Relaxed surfaces of Ge3Ir2S3 (R-3)

Miller indices refer to the conventional cell with roughly a = 11.8 Å, c = 14.5 Å. A slab's termination, or an adsorbate's site, needn't be the most stable one. Unless it was free, the lattice is the bulk crystal's, which may come from another functional.

A (10-11) slab (24 Ge, 16 Ir and 24 S atoms), relaxed in r2SCAN with the first 26 atoms held:
64
Lattice="8.3347 0 0 -0.0265 8.3346 0 0 0 29.8437" pbc="T T F"
Ge 1.319 4.174 12.544
S 7.083 4.182 12.525
S -0.022 7.184 12.573
Ge 8.291 1.217 12.695
Ir 2.066 2.076 13.398
Ir 6.239 6.236 13.424
Ir 2.029 6.285 13.448
Ir 6.19 2.112 13.46
Ge 4.138 5.384 14.168
S 2.921 0.004 14.349
Ge 5.491 0.001 14.317
S 4.133 3.014 14.295
Ge 1.165 2.848 15.495
S 7.131 2.971 15.535
S 1.124 5.417 15.498
Ge 7.091 5.54 15.539
S 5.36 0.048 16.684
Ge 2.791 0.052 16.717
S 4.122 5.373 16.738
Ge 4.117 3.004 16.865
Ir 6.226 2.102 17.586
Ir 2.017 2.151 17.609
Ir 2.065 6.275 17.573
Ir 6.189 6.311 17.635
Ge 8.299 7.17 18.338
S 8.277 1.203 18.461
Ge 1.312 2.879 6.954
S 1.2 5.474 7.056
S 7.109 3.009 7.154
Ge 7.397 5.206 7.551
S 5.273 0.061 8.271
S 4.134 5.317 8.447
Ge 2.972 0.078 8.599
Ge 4.105 3.133 8.855
Ir 1.997 2.19 9.201
Ir 2.073 6.302 9.21
Ir 6.182 2.123 9.285
Ir 6.201 6.319 9.268
Ge -0.023 7.222 9.94
S 8.275 1.225 10.079
S 1.158 4.201 10.143
Ge 6.943 4.199 10.194
Ge 2.936 6.982 11.336
S 5.325 7.116 11.331
S 2.979 1.192 11.379
Ge 5.343 1.325 11.371
S 1.163 4.205 18.541
Ge 6.97 4.209 18.528
Ge 2.903 7.065 19.644
S 2.898 1.293 19.693
Ge 5.321 1.369 19.669
S 5.286 7.15 19.664
S 7.094 4.201 20.949
S 8.298 7.219 20.901
Ge 1.27 4.195 20.993
Ge 8.283 1.243 21.107
Ir 6.16 6.291 21.619
Ir 2.139 2.04 21.662
Ir 6.12 2.127 21.725
Ir 2.037 6.369 21.706
Ge 4.107 5.35 22.21
Ge 5.327 0.006 22.446
S 4.111 3.082 22.475
S 2.934 0.026 22.658

A (0001) slab (36 Ge, 24 Ir and 36 S atoms), relaxed in r2SCAN:
96
Lattice="11.7682 0 0 -5.8841 10.1916 0 0 0 28.8453" pbc="T T F"
S -3.654 9.635 7.21
S 0.653 4.971 7.342
S 1.186 8.421 7.259
S 8.008 1.225 8.176
S 2.899 2.706 8.235
S 6.692 6.326 8.198
Ir -5.642 10.088 8.36
Ir 0.065 10.171 8.44
Ir 2.792 5.069 8.483
Ir 8.725 5.086 8.543
Ge 2.45 7.422 8.716
Ge -2.054 9.13 8.696
Ge -0.808 4.291 8.78
Ge 4.71 1.808 9.429
Ge 4.997 5.233 9.449
Ge 9.839 0.098 9.475
Ge 7.921 3.102 9.528
Ge 1.16 1.672 9.629
Ge 6.779 8.264 9.669
Ge 2.006 4.639 10.625
Ge -2.884 6.095 10.631
Ge 0.864 9.659 10.566
Ir 5.878 3.415 10.807
Ir 2.934 8.517 10.809
Ir -0.015 3.386 10.864
Ir -2.927 8.466 10.857
S 2.886 0.715 10.983
S 9.713 2.107 10.956
S 5.028 7.327 10.964
S 6.686 1.507 12.036
S 3.836 3.651 12.029
S -1.251 5.101 12.023
S 7.121 5.055 12.037
S 2.082 6.555 12.006
S -0.807 8.726 11.984
S 2.996 9.481 13.025
S 0.83 2.852 13.054
S -3.811 8.035 13.05
Ir 2.952 1.68 13.177
Ir 8.833 1.713 13.168
Ir 0.004 6.795 13.175
Ir 5.862 6.805 13.171
Ge 5.051 0.591 13.496
Ge 8.717 4.064 13.504
Ge 3.877 5.527 13.502
Ge -0.852 1.811 14.331
Ge 4.727 8.552 14.333
Ge -3.884 10.019 14.338
Ge 0.852 4.983 14.515
Ge -2 6.967 14.507
Ge 1.158 8.434 14.512
Ge 7.891 1.268 15.344
Ge 3.052 2.73 15.341
Ge 6.717 6.204 15.349
Ir 11.764 -0.001 15.67
Ir -2.952 5.114 15.668
Ir 2.935 5.082 15.677
Ir 0.022 10.181 15.675
S -0.83 3.942 15.792
S 2.889 7.505 15.82
S -2.073 8.951 15.795
S 9.686 0.239 16.839
S 1.251 1.693 16.822
S 4.648 1.739 16.808
S 7.932 3.144 16.816
S 5.083 5.288 16.81
S 6.691 8.26 16.861
S 2.055 4.688 17.889
S -2.886 6.079 17.862
S 0.856 9.659 17.881
Ir 0.015 3.408 17.981
Ir 5.89 3.38 18.038
Ir -2.957 8.52 17.988
Ir 2.95 8.469 18.037
Ge 2.884 0.7 18.214
Ge 9.763 2.155 18.22
Ge 5.02 7.327 18.28
Ge -1.16 5.122 19.217
Ge -0.895 8.722 19.176
Ge 3.847 3.692 19.317
Ge 6.771 1.561 19.396
Ge 7.058 4.987 19.416
Ge 1.929 6.696 19.37
Ge 0.808 2.503 20.066
Ge -3.831 7.856 20.15
Ge 3.434 9.564 20.129
Ir 3.043 1.708 20.303
Ir 8.977 1.726 20.363
Ir 5.819 6.815 20.405
Ir -0.242 6.898 20.486
S 5.077 0.469 20.647
S 8.869 4.089 20.61
S 3.76 5.569 20.669
S -0.653 1.823 21.503
S -2.23 7.351 21.635
S 4.698 8.565 21.586

A (31-42) slab (48 Ge, 32 Ir and 48 S atoms), relaxed in r2SCAN:
128
Lattice="8.3347 0 0 0.1061 26.3814 0 0 0 27.1327" pbc="T T F"
S 0.019 2.767 7.261
Ir 1.899 2.521 8.475
Ir 6.474 2.669 8.502
Ge 7.066 6.445 8.935
S 4.204 10.655 9.088
S 1.283 6.34 9.153
S 3.062 19.681 9.201
Ge 4.2 2.292 9.309
Ge 0.137 24.003 9.292
S 7.314 9.55 9.357
S 5.389 22.906 9.543
Ge 1.178 9.689 9.75
Ir 6.214 11.69 9.729
Ge 5.469 13.994 9.665
Ge 5.245 19.525 9.685
S 0.132 21.681 9.7
Ge 7.142 0.845 9.793
Ir 2.22 11.815 9.791
S 3.09 14.025 9.819
Ge 2.95 17.204 9.771
S 5.519 17.327 9.842
Ir 6.344 25.004 9.764
Ir 2.17 25.129 9.816
S 1.196 0.942 9.863
Ge 3.156 23.032 9.899
Ge 1.321 4.218 10.031
S 7.108 4.167 10.035
Ge 4.217 8.458 9.997
S 4.271 26.201 10.096
Ge 8.359 12.482 10.235
Ir 6.35 7.863 10.836
Ir 2.11 7.848 10.862
Ir 6.399 21.154 10.941
Ir 2.196 21.165 10.972
S 4.191 2.846 11.661
Ge 0.137 16.203 11.789
S 2.989 11.668 11.918
Ge 5.507 11.735 11.933
S 1.3 24.869 11.948
S 8.349 7.346 12.028
Ge 7.129 24.872 11.955
Ge 3.087 14.922 12.088
S 5.433 14.914 12.069
Ir 2.254 17.173 12.124
Ge 4.278 20.791 12.077
S 7.198 1.704 12.163
Ge 1.229 1.783 12.238
Ge 5.396 6.15 12.201
Ir 6.363 17.122 12.156
Ir 6.252 3.932 12.274
Ir 2.133 4 12.289
S 0.078 13.742 12.326
Ge 7.288 19.364 12.251
Ge 4.173 0.436 12.438
S 3.046 6.196 12.409
S 1.292 19.425 12.38
Ge 2.882 9.368 12.607
S 5.435 9.467 12.591
S 7.217 22.616 12.627
Ge 1.413 22.617 12.682
S 4.262 18.25 12.76
Ge 0.022 4.956 12.888
Ir 2.145 13.191 13.503
Ir 6.269 0.033 13.63
Ir 6.347 13.249 13.58
Ir 2.173 26.356 13.553
Ge 0.057 8.268 14.244
S 4.258 21.355 14.372
S 2.979 3.757 14.541
Ge 5.532 3.856 14.525
S 1.303 16.989 14.506
Ge 7.107 16.988 14.451
S 5.369 7.028 14.723
Ge 4.241 12.788 14.695
Ir 6.282 9.224 14.844
S 7.228 20.18 14.753
S 0.108 25.864 14.806
Ge 3.018 7.074 14.932
Ir 2.163 9.293 14.858
Ge 7.185 11.441 14.894
Ge 1.233 20.242 14.881
S 1.216 11.52 14.97
Ir 6.266 22.432 15.008
Ir 2.158 22.484 14.977
Ge 5.434 24.684 15.044
S 0.065 5.878 15.105
Ge 4.242 18.814 15.056
S 3.087 24.691 15.063
Ge 2.907 1.489 15.2
S 5.425 1.556 15.214
Ge 1.391 14.733 15.177
S 7.22 14.737 15.185
Ge 8.383 23.403 15.343
S 4.223 10.379 15.472
Ir 6.324 18.441 16.161
Ir 2.121 18.451 16.191
Ir 2.064 5.361 16.297
Ir 6.304 5.376 16.271
Ge 0.055 0.742 16.897
S 4.249 13.404 17.036
Ge 4.197 4.766 17.135
Ge 7.094 9.006 17.102
S 1.306 9.057 17.097
Ge 5.364 16.573 17.234
Ir 6.195 1.409 17.342
S 7.218 12.282 17.27
Ge 1.272 12.379 17.339
Ir 6.35 14.477 17.316
S 3.002 22.279 17.291
S 5.431 25.58 17.313
Ir 2.2 1.534 17.404
Ge 7.236 3.535 17.383
Ir 2.176 14.602 17.369
S 8.388 17.925 17.433
Ge 3.276 20.081 17.448
Ge 5.57 22.401 17.361
Ge 3.051 25.611 17.467
S 3.132 16.7 17.59
S 1.1 3.674 17.776
Ge 4.215 10.932 17.824
Ge 8.383 15.603 17.84
S 5.459 19.925 17.932
S 4.21 2.569 18.045
S 7.131 6.884 17.979
Ge 1.348 6.779 18.197
Ir 1.94 10.555 18.631
Ir 6.515 10.704 18.658
S 0.061 10.457 19.872

A (10-14) slab (48 Ge, 32 Ir and 48 S atoms), relaxed in r2SCAN:
128
Lattice="11.7682 0 0 0 14.4207 0 0 0 28.2935" pbc="T T F"
Ge 7.516 12.312 7.151
S 3.614 9.683 7.493
Ir 0.055 10.763 7.459
Ir 5.758 10.823 7.523
S 10.926 5.893 7.865
S 8.81 8.33 8.014
Ge 10.998 12.742 8.303
Ge 8.892 1.09 8.578
S 1.856 3.922 8.659
Ge 2.092 11.077 8.652
S 0.806 14.244 8.877
S 7.198 2.455 8.997
S 10.577 2.515 8.963
Ge 7.083 9.586 8.991
Ir 8.792 13.177 9.048
Ir 2.896 5.99 9.12
Ir 8.877 6.153 9.067
Ge 0.685 6.86 9.081
Ge 10.561 9.579 9.073
Ir 2.947 13.27 9.248
S 4.999 4.869 9.292
Ge 5.034 12.106 9.32
S 3.803 1.021 9.449
Ge 3.858 8.165 9.388
S 8.85 11.015 10.02
Ge 8.966 3.96 10.05
Ge 6.686 6.29 10.076
S 6.719 13.443 10.259
Ge 2.066 2.564 10.413
S 2.06 9.635 10.51
Ir 0.031 1.217 10.688
Ir 5.888 1.221 10.693
Ir 5.865 8.468 10.748
Ir 11.737 8.421 10.793
S 9.703 0.042 11.042
Ge 9.706 7.188 10.979
Ge 5.005 3.4 11.266
S 5.077 10.656 11.308
Ge 2.864 5.789 11.432
S 2.911 13.053 11.475
Ge 7.861 1.547 12.024
S 7.916 8.626 11.996
S 6.71 4.805 12.197
S 1.25 7.219 12.447
S 4.629 7.303 12.431
Ir 2.924 10.837 12.408
Ir 8.818 10.868 12.407
Ge 6.726 11.997 12.374
Ge 1.142 14.419 12.378
Ge 4.763 0.172 12.516
Ge 10.961 2.544 12.51
Ir 2.949 3.654 12.461
Ir 8.852 3.661 12.472
S 10.936 9.702 12.675
S 9.691 5.877 12.924
Ge 9.744 13.016 12.903
S 2.975 1.44 13.412
Ge 3.04 8.712 13.492
Ge 0.839 11.13 13.528
S 0.819 3.829 13.626
S 7.959 0.101 13.912
Ge 7.884 7.339 13.99
Ir 0.002 6.045 14.11
Ir 5.896 6.029 14.098
Ir 5.872 13.301 14.195
Ir 11.767 13.285 14.184
Ge 3.884 11.991 14.303
S 3.809 4.809 14.382
S 10.95 1.08 14.668
Ge 10.929 8.2 14.765
Ge 8.729 10.618 14.801
S 8.793 3.469 14.881
Ge 2.024 6.314 15.39
S 2.078 13.453 15.37
S 0.832 9.627 15.618
Ir 2.916 1.248 15.822
Ir 8.82 1.255 15.833
Ge 0.807 2.365 15.784
Ge 7.005 4.738 15.777
S 10.518 12.111 15.847
Ge 10.626 4.911 15.915
Ge 5.042 7.333 15.92
Ir 2.951 8.462 15.887
Ir 8.844 8.493 15.885
S 7.139 12.027 15.862
S 5.058 0.104 16.096
Ge 3.907 3.362 16.27
S 3.852 10.704 16.298
S 8.857 6.277 16.819
Ge 8.904 13.541 16.861
Ge 6.764 1.509 17.028
S 6.691 8.674 16.985
S 2.065 4.867 17.252
Ge 2.062 12.142 17.315
Ir 0.032 10.909 17.5
Ir 5.903 10.861 17.545
Ir 5.881 3.689 17.6
Ir 11.737 3.692 17.606
S 9.708 9.695 17.783
Ge 9.703 2.345 17.881
S 5.049 5.886 18.034
Ge 2.803 0.949 18.243
Ge 5.082 13.04 18.217
S 2.918 8.315 18.274
S 7.965 3.888 18.844
Ge 7.91 11.165 18.905
S 6.769 0.04 19.001
Ir 8.822 6.06 19.046
Ge 6.734 7.223 18.973
Ir 2.976 6.153 19.246
Ge 1.207 9.751 19.22
Ge 11.083 12.469 19.213
Ir 2.892 13.177 19.227
Ir 8.873 13.34 19.173
S 1.192 2.395 19.331
S 4.571 2.454 19.296
Ge 4.685 9.744 19.302
S 10.962 5.086 19.416
S 9.912 0.987 19.635
Ge 9.677 8.253 19.641
Ge 2.876 3.819 19.716
Ge 0.77 6.587 19.991
S 2.959 11 20.28
S 0.842 13.437 20.429
Ir 6.01 8.506 20.77
Ir 11.713 8.567 20.835
S 8.154 9.647 20.801
Ge 4.252 7.018 21.142
